Relaxed crystal structures

CrF4 (P42/mnm), relaxed in r2SCAN+rVV10:
{"group": "P4_2/mnm", "cell": {"a": 7.94, "c": 3.775}, "sites": [["Cr", "4f", 0.1385, 0.1385, 0], ["F", "4g", 0.1029, 0.8971, 0], ["F", "4g", 0.3697, 0.6303, 0], ["F", "8i", 0.112, 0.3506, 0]]}

K2CrF6 (I4/mmm), relaxed in r2SCAN+rVV10:
{"group": "I4/mmm", "cell": {"a": 5.567, "c": 8.384}, "sites": [["Cr", "2a", 0, 0, 0], ["K", "4d", 0, 0.5, 0.25], ["F", "4e", 0, 0, 0.2218], ["F", "8h", 0.2292, 0.2292, 0]]}

K2CrF6 (P-3m1), relaxed in r2SCAN+rVV10:
{"group": "P-3m1", "cell": {"a": 5.574, "c": 4.531}, "sites": [["Cr", "1a", 0, 0, 0], ["K", "2d", "1/3", "2/3", 0.7074], ["F", "6i", 0.1567, 0.8433, 0.2258]]}

Rb2CrF6 (P-3m1), relaxed in r2SCAN+rVV10:
{"group": "P-3m1", "cell": {"a": 5.789, "c": 4.674}, "sites": [["Cr", "1a", 0, 0, 0], ["Rb", "2d", "1/3", "2/3", 0.7051], ["F", "6i", 0.151, 0.849, 0.2197]]}

BaCrF6 (R-3m), relaxed in r2SCAN+rVV10:
{"group": "R-3m", "cell": {"a": 7.311, "c": 7.061}, "sites": [["Cr", "3a", 0, 0, 0], ["Ba", "3b", 0, 0, 0.5], ["F", "18h", 0.1154, 0.8846, 0.1544]]}

Li2CrF6 (P42/mnm), relaxed in r2SCAN+rVV10:
{"group": "P4_2/mnm", "cell": {"a": 4.532, "c": 8.763}, "sites": [["Cr", "2a", 0, 0, 0], ["Li", "4e", 0, 0, 0.3345], ["F", "4f", 0.2825, 0.2825, 0], ["F", "8j", 0.3058, 0.3058, 0.3463]]}

K2CrF6 (P63mc), relaxed in r2SCAN+rVV10:
{"group": "P6_3mc", "cell": {"a": 5.638, "c": 9.111}, "sites": [["Cr", "2b", "1/3", "2/3", 0.25], ["K", "2b", "1/3", "2/3", 0.8659], ["K", "2a", 0, 0, 0.5947], ["F", "6c", 0.177, 0.823, 0.3592], ["F", "6c", 0.4842, 0.5158, 0.1314]]}

RaCrF6 (R-3m), relaxed in r2SCAN+rVV10:
{"group": "R-3m", "cell": {"a": 7.436, "c": 7.222}, "sites": [["Cr", "3a", 0, 0, 0], ["Ra", "3b", 0, 0, 0.5], ["F", "18h", 0.1138, 0.8862, 0.1505]]}

BaCrF5 (C2/c), relaxed in r2SCAN+rVV10:
{"group": "C2/c", "cell": {"a": 7.351, "b": 7.36, "c": 7.448, "beta": 94.13}, "sites": [["Cr", "4a", 0, 0, 0], ["Ba", "4e", 0, 0.5462, 0.25], ["F", "4e", 0, 0.9207, 0.25], ["F", "8f", 0.0663, 0.2405, 0.0659], ["F", "8f", 0.2498, 0.9408, -0.0027]]}

Rb2CrF6 (C2/m), relaxed in r2SCAN+rVV10:
{"group": "C2/m", "cell": {"a": 10.13, "b": 5.73, "c": 4.673, "beta": 90.04}, "sites": [["Cr", "2a", 0, 0, 0], ["Rb", "4i", 0.33, 0, 0.7049], ["F", "4i", 0.1551, 0, 0.2149], ["F", "8j", 0.9282, 0.2264, 0.2215]]}

Rb2CrF6 (P-3m1), relaxed in r2SCAN+U:
{"group": "P-3m1", "cell": {"a": 5.843, "c": 4.751}, "sites": [["Cr", "1a", 0, 0, 0], ["Rb", "2d", "1/3", "2/3", 0.7042], ["F", "6i", 0.1498, 0.8502, 0.2167]]}
